Relaxed structures from a DFT study of Mo(PF3) adsorbed on Si-terminated Mo3Si(110)

They can include metastable forms and reference structures, such as a clean host or a free molecule. Learned potentials proposed many of the starting structures, and made any amorphous part.

A slab (F3Mo49PSi24), relaxed in rev-vdW-DF2 with the first 32 atoms held:
77
Lattice="11.9807 0 0 -3.9936 11.2955 0 0 0 25" pbc="T T F"
Si 5.99 0 6
Si 9.984 1.412 6
Si 1.997 2.824 6
Si 5.99 4.236 6
Si -1.997 5.648 6
Si 1.997 7.06 6
Si 5.99 8.472 6
Si -1.997 9.884 6
Mo 0.499 0.706 6.865
Mo 3.494 0.706 6.865
Mo -0.499 3.53 6.865
Mo 8.486 3.53 6.865
Mo 4.493 6.354 6.865
Mo 7.488 6.354 6.865
Mo 0.499 9.178 6.865
Mo 3.494 9.178 6.865
Mo 7.987 0.706 7.729
Mo 5.99 2.118 7.729
Mo 3.994 3.53 7.729
Mo 1.997 4.942 7.729
Mo 0 6.354 7.729
Mo -1.997 7.766 7.729
Mo 7.987 9.178 7.729
Mo 5.99 10.589 7.729
Mo 1.498 2.118 8.594
Mo 10.483 2.118 8.594
Mo 6.489 4.942 8.594
Mo 9.485 4.942 8.594
Mo 2.496 7.766 8.594
Mo 5.491 7.766 8.594
Mo -1.498 10.589 8.594
Mo 1.498 10.589 8.594
Si 0.003 0.023 9.442
Si 3.98 1.419 9.444
Si 7.995 2.834 9.441
Si 0.002 4.23 9.422
Si 4.014 5.658 9.442
Si 7.981 7.06 9.421
Si 0.003 8.475 9.441
Si 4.005 9.873 9.444
Mo 6.51 0.735 10.252
Mo 2.566 3.622 10.315
Mo 1.45 6.263 10.324
Mo -1.436 6.44 10.348
Mo -2.566 9.103 10.324
Mo 6.553 9.275 10.315
Mo 9.414 0.668 10.374
Mo 5.479 3.451 10.374
Mo 10.026 3.561 11.102
Mo 8.001 4.992 11.101
Mo 1.997 0.705 11.16
Mo 0.021 2.14 11.165
Mo 6.004 6.381 11.164
Mo 3.993 7.766 11.16
Mo 1.987 9.158 11.158
Mo -0.015 10.574 11.158
Mo 4.466 2.037 12.08
Mo 7.533 2.181 12.075
Mo 0.467 4.873 12.109
Mo 3.589 4.991 12.113
Mo 8.432 7.712 12.11
Mo -0.447 7.84 12.112
Mo 4.425 10.537 12.081
Mo 7.502 10.695 12.113
Si 6.027 0.052 12.683
Si 2.072 2.893 12.69
Si -1.959 5.7 12.748
Si 1.967 6.979 12.694
Si 6.031 8.565 12.691
Si -2.063 9.828 12.694
Si 9.941 1.463 12.816
Si 6.052 4.214 12.817
Mo 8.595 3.69 13.565
P 7.83 2.624 15.559
F 6.283 2.439 15.847
F 8.25 1.135 15.902
F 8.224 3.276 16.954

A slab (F3Mo49PSi24), relaxed in rev-vdW-DF2 with the first 32 atoms held:
77
Lattice="11.9807 0 0 -3.9936 11.2955 0 0 0 25" pbc="T T F"
Si 5.99 0 6
Si 9.984 1.412 6
Si 1.997 2.824 6
Si 5.99 4.236 6
Si -1.997 5.648 6
Si 1.997 7.06 6
Si 5.99 8.472 6
Si -1.997 9.884 6
Mo 0.499 0.706 6.865
Mo 3.494 0.706 6.865
Mo -0.499 3.53 6.865
Mo 8.486 3.53 6.865
Mo 4.493 6.354 6.865
Mo 7.488 6.354 6.865
Mo 0.499 9.178 6.865
Mo 3.494 9.178 6.865
Mo 7.987 0.706 7.729
Mo 5.99 2.118 7.729
Mo 3.994 3.53 7.729
Mo 1.997 4.942 7.729
Mo 0 6.354 7.729
Mo -1.997 7.766 7.729
Mo 7.987 9.178 7.729
Mo 5.99 10.589 7.729
Mo 1.498 2.118 8.594
Mo 10.483 2.118 8.594
Mo 6.489 4.942 8.594
Mo 9.485 4.942 8.594
Mo 2.496 7.766 8.594
Mo 5.491 7.766 8.594
Mo -1.498 10.589 8.594
Mo 1.498 10.589 8.594
Si 0.02 0.011 9.442
Si 3.987 1.412 9.422
Si 7.99 2.828 9.441
Si 0.011 4.225 9.444
Si 3.997 5.67 9.442
Si 7.973 7.066 9.444
Si 0.008 8.482 9.441
Si 3.996 9.878 9.421
Mo 9.437 0.615 10.324
Mo 6.551 0.792 10.348
Mo 5.422 3.455 10.324
Mo 2.559 3.627 10.315
Mo -1.477 6.383 10.252
Mo 6.56 9.27 10.315
Mo 1.427 6.316 10.374
Mo -2.509 9.098 10.374
Mo 2.04 9.208 11.102
Mo 0.015 10.64 11.102
Mo 2.011 0.733 11.165
Mo 0 2.118 11.161
Mo 9.975 3.51 11.158
Mo 7.972 4.926 11.158
Mo 5.99 6.353 11.16
Mo 4.015 7.788 11.164
Mo 4.439 2.065 12.109
Mo 7.54 2.192 12.112
Mo 0.432 4.889 12.08
Mo 3.509 5.048 12.113
Mo 8.459 7.685 12.08
Mo -0.455 7.829 12.075
Mo 4.46 10.521 12.11
Mo 7.583 10.638 12.113
Si 6.027 0.052 12.748
Si 9.954 1.331 12.694
Si 2.037 2.918 12.69
Si 5.924 4.181 12.694
Si -1.96 5.7 12.683
Si 6.065 8.54 12.69
Si 1.956 7.111 12.817
Si -1.935 9.86 12.816
Mo 0.615 9.332 13.565
P -0.132 8.248 15.556
F 0.195 6.723 15.83
F -1.675 8.163 15.91
F 0.369 8.821 16.952

A slab (F3Mo49PSi24), relaxed in rev-vdW-DF2 with the first 32 atoms held:
77
Lattice="11.9807 0 0 -3.9936 11.2955 0 0 0 25" pbc="T T F"
Si 5.99 0 6
Si 9.984 1.412 6
Si 1.997 2.824 6
Si 5.99 4.236 6
Si -1.997 5.648 6
Si 1.997 7.06 6
Si 5.99 8.472 6
Si -1.997 9.884 6
Mo 0.499 0.706 6.865
Mo 3.494 0.706 6.865
Mo -0.499 3.53 6.865
Mo 8.486 3.53 6.865
Mo 4.493 6.354 6.865
Mo 7.488 6.354 6.865
Mo 0.499 9.178 6.865
Mo 3.494 9.178 6.865
Mo 7.987 0.706 7.729
Mo 5.99 2.118 7.729
Mo 3.994 3.53 7.729
Mo 1.997 4.942 7.729
Mo 0 6.354 7.729
Mo -1.997 7.766 7.729
Mo 7.987 9.178 7.729
Mo 5.99 10.589 7.729
Mo 1.498 2.118 8.594
Mo 10.483 2.118 8.594
Mo 6.489 4.942 8.594
Mo 9.485 4.942 8.594
Mo 2.496 7.766 8.594
Mo 5.491 7.766 8.594
Mo -1.498 10.589 8.594
Mo 1.498 10.589 8.594
Si 0.003 0.023 9.442
Si 3.98 1.419 9.444
Si 7.995 2.834 9.441
Si 0.002 4.23 9.421
Si 4.014 5.658 9.442
Si 7.981 7.06 9.422
Si 0.003 8.475 9.441
Si 4.005 9.873 9.444
Mo 6.51 0.735 10.252
Mo 2.566 3.622 10.315
Mo 1.45 6.263 10.324
Mo -1.436 6.44 10.348
Mo -2.566 9.103 10.324
Mo 6.553 9.275 10.315
Mo 9.414 0.668 10.374
Mo 5.479 3.451 10.374
Mo 10.027 3.56 11.102
Mo 8.002 4.992 11.102
Mo 1.997 0.706 11.16
Mo 0.021 2.14 11.164
Mo 6.004 6.381 11.164
Mo 3.993 7.766 11.16
Mo 1.987 9.158 11.158
Mo -0.015 10.574 11.158
Mo 4.466 2.037 12.08
Mo 7.533 2.181 12.075
Mo 0.467 4.873 12.109
Mo 3.589 4.991 12.113
Mo 8.432 7.712 12.109
Mo -0.447 7.84 12.112
Mo 4.425 10.537 12.08
Mo 7.502 10.695 12.113
Si 6.027 0.052 12.683
Si 2.071 2.893 12.69
Si -1.96 5.7 12.748
Si 1.967 6.979 12.694
Si 6.031 8.565 12.69
Si -2.063 9.828 12.694
Si 9.942 1.463 12.817
Si 6.053 4.213 12.816
Mo 8.598 3.687 13.565
P 7.837 2.613 15.556
F 8.22 1.108 15.871
F 6.29 2.47 15.867
F 8.272 3.234 16.954

A slab (F3Mo49PSi24), relaxed in rev-vdW-DF2 with the first 32 atoms held:
77
Lattice="11.9807 0 0 -3.9936 11.2955 0 0 0 25" pbc="T T F"
Si 5.99 0 6
Si 9.984 1.412 6
Si 1.997 2.824 6
Si 5.99 4.236 6
Si -1.997 5.648 6
Si 1.997 7.06 6
Si 5.99 8.472 6
Si -1.997 9.884 6
Mo 0.499 0.706 6.865
Mo 3.494 0.706 6.865
Mo -0.499 3.53 6.865
Mo 8.486 3.53 6.865
Mo 4.493 6.354 6.865
Mo 7.488 6.354 6.865
Mo 0.499 9.178 6.865
Mo 3.494 9.178 6.865
Mo 7.987 0.706 7.729
Mo 5.99 2.118 7.729
Mo 3.994 3.53 7.729
Mo 1.997 4.942 7.729
Mo 0 6.354 7.729
Mo -1.997 7.766 7.729
Mo 7.987 9.178 7.729
Mo 5.99 10.589 7.729
Mo 1.498 2.118 8.594
Mo 10.483 2.118 8.594
Mo 6.489 4.942 8.594
Mo 9.485 4.942 8.594
Mo 2.496 7.766 8.594
Mo 5.491 7.766 8.594
Mo -1.498 10.589 8.594
Mo 1.498 10.589 8.594
Si 0.003 0.004 9.441
Si 4.005 1.401 9.444
Si 7.99 2.847 9.442
Si -0.014 4.243 9.444
Si 4.001 5.658 9.441
Si 7.989 7.054 9.421
Si 0.02 8.482 9.442
Si 3.987 9.884 9.421
Mo 9.415 0.631 10.324
Mo 6.553 0.803 10.315
Mo 2.517 3.559 10.252
Mo -1.427 6.446 10.315
Mo -2.543 9.087 10.324
Mo 6.551 9.264 10.348
Mo 5.421 3.491 10.374
Mo 1.485 6.275 10.374
Mo 6.033 6.384 11.102
Mo 4.008 7.816 11.102
Mo 1.987 0.686 11.158
Mo -0.016 2.102 11.158
Mo 9.984 3.529 11.16
Mo 8.008 4.964 11.164
Mo 2.01 9.205 11.164
Mo 0 10.589 11.16
Mo 4.425 2.065 12.08
Mo 7.502 2.223 12.113
Mo 0.472 4.861 12.08
Mo 3.539 5.005 12.075
Mo 8.454 7.697 12.109
Mo -0.404 7.814 12.113
Mo 4.439 10.536 12.109
Mo 7.54 10.663 12.112
Si 6.031 0.093 12.69
Si 9.918 1.357 12.694
Si 2.034 2.876 12.683
Si -1.922 5.717 12.69
Si 6.027 8.524 12.748
Si -2.026 9.802 12.694
Si 5.948 4.287 12.816
Si 2.059 7.037 12.817
Mo 4.603 6.511 13.565
P 3.84 5.436 15.555
F 4.245 3.94 15.882
F 2.293 5.268 15.852
F 4.25 6.072 16.953

A slab (F3Mo49PSi24), relaxed in rev-vdW-DF2 with the first 32 atoms held:
77
Lattice="11.9807 0 0 -3.9936 11.2955 0 0 0 25" pbc="T T F"
Si 5.99 0 6
Si 9.984 1.412 6
Si 1.997 2.824 6
Si 5.99 4.236 6
Si -1.997 5.648 6
Si 1.997 7.06 6
Si 5.99 8.472 6
Si -1.997 9.884 6
Mo 0.499 0.706 6.865
Mo 3.494 0.706 6.865
Mo -0.499 3.53 6.865
Mo 8.486 3.53 6.865
Mo 4.493 6.354 6.865
Mo 7.488 6.354 6.865
Mo 0.499 9.178 6.865
Mo 3.494 9.178 6.865
Mo 7.987 0.706 7.729
Mo 5.99 2.118 7.729
Mo 3.994 3.53 7.729
Mo 1.997 4.942 7.729
Mo 0 6.354 7.729
Mo -1.997 7.766 7.729
Mo 7.987 9.178 7.729
Mo 5.99 10.589 7.729
Mo 1.498 2.118 8.594
Mo 10.483 2.118 8.594
Mo 6.489 4.942 8.594
Mo 9.485 4.942 8.594
Mo 2.496 7.766 8.594
Mo 5.491 7.766 8.594
Mo -1.498 10.589 8.594
Mo 1.498 10.589 8.594
Si 11.97 0.011 9.444
Si 3.991 1.408 9.441
Si 7.994 2.824 9.421
Si -0.02 4.225 9.442
Si 3.991 5.654 9.421
Si 7.98 7.049 9.441
Si 0.014 8.465 9.444
Si 3.99 9.861 9.442
Mo 9.421 0.609 10.315
Mo 6.559 0.781 10.324
Mo 5.43 3.443 10.348
Mo 2.543 3.62 10.324
Mo 1.427 6.261 10.315
Mo -2.516 9.149 10.252
Mo -1.485 6.433 10.374
Mo 6.56 9.216 10.374
Mo 7.973 4.891 11.102
Mo 5.948 6.323 11.102
Mo 2.006 0.726 11.158
Mo 0.001 2.118 11.16
Mo 9.97 3.502 11.164
Mo 3.972 7.744 11.164
Mo 1.997 9.178 11.16
Mo 0.016 10.605 11.158
Mo 4.441 2.044 12.112
Mo 7.542 2.171 12.109
Mo 0.404 4.893 12.113
Mo 3.527 5.011 12.109
Mo 8.442 7.702 12.075
Mo -0.472 7.847 12.08
Mo 4.479 10.484 12.113
Mo 7.555 10.642 12.08
Si 6.057 0.055 12.694
Si 9.944 1.319 12.69
Si 2.027 2.905 12.694
Si 5.954 4.184 12.748
Si 1.922 6.991 12.69
Si -2.033 9.832 12.683
Si 9.922 5.67 12.816
Si 6.033 8.421 12.817
Mo 7.377 6.197 13.565
P 8.142 7.271 15.555
F -2.292 7.411 15.866
F 7.764 8.778 15.867
F 7.704 6.655 16.953
